Relaxed crystal structures

GdNi3AlB (P6/mmm), relaxed in r2SCAN:
{"group": "P6/mmm", "cell": {"a": 5.216, "c": 6.627}, "sites": [["Gd", "1a", 0, 0, 0], ["Gd", "1b", 0, 0, 0.5], ["Ni", "6i", 0.5, 0, 0.2974], ["Al", "2c", "1/3", "2/3", 0], ["B", "2d", "1/3", "2/3", 0.5]]}
